Relaxed structures: P4/nmm PbClF(001) on Fd-3m ZnGa2O4(100)

2 cells of PbClF(001) on 1 of ZnGa2O4(100), with [1-10] along [011]; the film is strained by +1.8% and +1.8% in the plane and −2.2% along its normal. The learned potential PET-MAD placed the film on the substrate, for up to three pairs of terminations. DFT then relaxed up to 6 Å on each side of the interface, with the rest of the substrate held and the rest of the film rigid, and the same atoms of each slab alone.

The interface (12 Cl, 12 F, 18 Ga, 36 O, 12 Pb and 9 Zn atoms), relaxed in r2SCAN+rVV10:
99
Lattice="5.8848 0 0 0 5.8848 0 0 0 53.76" pbc="T T F"
O 1.332 3.342 7.091
O 4.409 5.254 7.479
Ga 5.814 4.226 7.563
Zn 2.412 2.984 8.559
Ga 4.343 5.882 9.28
O 5.83 1.241 9.409
O 2.846 1.336 9.497
O 0.041 4.487 9.495
O 2.821 4.586 9.634
Ga 1.335 0.024 9.725
Zn 5.871 2.815 10.561
O 4.246 0.009 11.44
O 1.597 0.03 11.603
Ga 2.969 1.47 11.592
Ga 2.954 4.426 11.593
O 1.618 2.926 11.677
O 4.271 2.94 11.676
Zn 5.804 0 12.637
O 2.942 1.605 13.572
O 2.942 4.279 13.572
Ga 1.471 2.942 13.667
Ga 4.414 2.942 13.667
O 0 1.605 13.762
O 0 4.279 13.762
Zn 2.942 0 14.707
Ga 0 1.471 15.747
O 1.337 2.942 15.652
O 4.548 2.942 15.652
Ga 0 4.414 15.747
O 1.337 0 15.842
O 4.548 0 15.842
Zn 2.942 2.942 16.787
O 0 1.337 17.733
O 0 4.548 17.733
Ga 1.471 0 17.828
Ga 4.414 0 17.828
O 2.942 1.337 17.923
O 2.942 4.548 17.923
Zn 0 2.942 18.868
O 1.605 0 19.813
O 4.279 0 19.813
Ga 2.942 1.471 19.908
Ga 2.942 4.414 19.908
O 1.605 2.942 20.003
O 4.279 2.942 20.003
Zn 0.002 5.818 20.946
O 2.952 1.62 21.89
O 2.945 4.273 21.898
O 5.874 1.603 21.989
Ga 1.468 2.954 21.994
Ga 4.417 2.962 21.975
O 5.884 4.244 22.125
Zn 3.045 0.003 23.004
Ga 5.846 1.354 23.876
O 1.302 2.832 23.978
O 4.544 2.861 24.031
O 1.376 0.016 24.083
O 4.632 5.844 24.107
Ga 5.823 4.351 24.238
Zn 2.914 2.584 25.081
Ga 1.698 5.745 25.945
O 0.462 4.449 26.07
O 2.836 1.157 26.302
Cl 3.254 4.099 27.16
Cl 0.022 1.341 27.448
Pb 0.124 4.156 28.498
Pb 3.14 1.296 28.659
F 1.624 2.77 30.007
F 4.579 2.782 30.032
F 1.633 5.638 29.974
F 4.57 5.626 30.014
Pb 0.175 1.234 31.438
Pb 3.085 4.218 31.481
Cl 3.096 1.265 32.471
Cl 0.154 4.207 32.471
Cl 0.156 1.266 34.583
Cl 3.099 4.209 34.583
Pb 3.096 1.267 35.6
Pb 0.154 4.209 35.6
F 1.624 2.734 37.046
F 4.568 2.736 37.045
F 1.626 5.679 37.045
F 4.566 5.677 37.046
Pb 0.155 1.27 38.491
Pb 3.097 4.212 38.491
Cl 3.096 1.265 39.509
Cl 0.154 4.207 39.509
Cl 0.156 1.266 41.622
Cl 3.099 4.209 41.622
Pb 3.096 1.271 42.657
Pb 0.154 4.213 42.657
F 1.628 2.736 44.102
F 4.572 2.739 44.097
F 1.629 5.681 44.097
F 4.57 5.679 44.102
Pb 0.139 1.282 45.559
Pb 3.082 4.224 45.559
Cl 3.096 1.268 46.596
Cl 0.154 4.21 46.596

The strained slab of P4/nmm PbClF(001) alone (12 Cl, 12 F and 12 Pb atoms), relaxed in r2SCAN+rVV10:
36
Lattice="5.8848 0 0 0 5.8848 0 0 0 33.6" pbc="T T F"
Cl 0.163 1.256 7.283
Cl 3.104 4.199 7.287
Pb 3.033 1.324 8.325
Pb 0.092 4.267 8.324
F 1.612 2.745 9.767
F 4.544 2.755 9.768
F 1.602 5.698 9.766
F 4.556 5.688 9.768
Pb 0.125 1.29 11.209
Pb 3.067 4.233 11.208
Cl 3.078 1.278 12.232
Cl 0.136 4.22 12.232
Cl 0.138 1.279 14.345
Cl 3.08 4.222 14.345
Pb 3.078 1.279 15.362
Pb 0.136 4.222 15.362
F 1.606 2.747 16.808
F 4.55 2.749 16.807
F 1.608 5.691 16.807
F 4.548 5.689 16.808
Pb 0.137 1.282 18.253
Pb 3.079 4.225 18.253
Cl 3.078 1.278 19.271
Cl 0.136 4.22 19.271
Cl 0.138 1.279 21.384
Cl 3.08 4.222 21.384
Pb 3.078 1.284 22.419
Pb 0.136 4.226 22.419
F 1.61 2.749 23.864
F 4.554 2.751 23.859
F 1.611 5.694 23.859
F 4.552 5.691 23.864
Pb 0.121 1.295 25.321
Pb 3.064 4.237 25.321
Cl 3.078 1.28 26.358
Cl 0.136 4.223 26.358

The interface (12 Cl, 12 F, 18 Ga, 36 O, 12 Pb and 9 Zn atoms), relaxed in r2SCAN+rVV10:
99
Lattice="5.8848 0 0 0 5.8848 0 0 0 53.76" pbc="T T F"
O 1.43 2.676 7.178
O 4.224 3.878 7.197
Ga 5.842 3.439 7.541
Zn 2.922 2.997 8.234
O 5.827 1.24 9.336
O 0.058 4.543 9.287
Ga 1.42 0.058 9.538
O 2.95 1.308 9.46
O 2.896 4.616 9.542
Ga 4.431 5.833 9.484
Zn 0.006 2.873 10.464
O 4.273 5.873 11.443
O 1.605 0.027 11.472
Ga 2.963 1.48 11.496
Ga 2.927 4.418 11.515
O 1.61 2.937 11.594
O 4.279 2.945 11.591
Zn 5.872 0.001 12.579
O 2.942 1.605 13.491
O 2.942 4.279 13.491
Ga 1.471 2.942 13.586
Ga 4.414 2.942 13.586
O 0 1.605 13.681
O 0 4.279 13.681
Zn 2.942 0 14.627
O 1.337 2.942 15.572
O 4.548 2.942 15.572
Ga 0 1.471 15.667
Ga 0 4.414 15.667
O 1.337 0 15.762
O 4.548 0 15.762
Zn 2.942 2.942 16.707
Ga 1.471 0 17.747
Ga 4.414 0 17.747
O 0 1.337 17.653
O 0 4.548 17.653
O 2.942 1.337 17.843
O 2.942 4.548 17.843
Zn 0 2.942 18.788
O 1.605 0 19.733
O 4.279 0 19.733
Ga 2.942 1.471 19.828
Ga 2.942 4.414 19.828
O 1.605 2.942 19.923
O 4.279 2.942 19.923
Zn 0.002 0.067 20.866
O 2.945 1.613 21.817
O 2.953 4.265 21.809
Ga 1.468 2.932 21.914
Ga 4.417 2.923 21.895
O 5.874 4.282 21.908
O 0 1.642 22.044
Zn 3.046 5.883 22.925
Ga 5.845 4.532 23.795
O 1.303 3.055 23.897
O 4.634 0.045 24.026
O 4.545 3.026 23.951
O 1.375 5.869 24.002
Ga 5.825 1.537 24.157
Zn 2.914 3.3 25.003
Ga 1.695 0.137 25.864
O 0.471 1.445 25.988
O 2.845 4.735 26.217
Cl 3.261 1.795 27.088
Cl 0.032 4.558 27.358
Pb 0.139 1.747 28.415
Pb 3.155 4.606 28.574
F 1.647 0.264 29.89
F 4.588 0.273 29.93
F 1.641 3.133 29.922
F 4.595 3.123 29.948
Pb 3.102 1.685 31.395
Pb 0.194 4.669 31.355
Cl 0.173 1.696 32.388
Cl 3.115 4.639 32.388
Cl 3.118 1.698 34.5
Cl 0.175 4.64 34.5
Pb 0.173 1.698 35.517
Pb 3.116 4.641 35.517
F 1.643 0.223 36.963
F 4.587 0.225 36.962
F 1.645 3.168 36.962
F 4.585 3.166 36.963
Pb 3.116 1.701 38.408
Pb 0.174 4.644 38.408
Cl 0.173 1.696 39.426
Cl 3.115 4.639 39.426
Cl 3.118 1.698 41.539
Cl 0.175 4.64 41.539
Pb 0.173 1.702 42.575
Pb 3.115 4.645 42.575
F 1.647 0.225 44.019
F 4.591 0.228 44.014
F 1.649 3.17 44.014
F 4.589 3.168 44.019
Pb 3.101 1.713 45.476
Pb 0.159 4.656 45.476
Cl 0.173 1.699 46.513
Cl 3.115 4.641 46.513
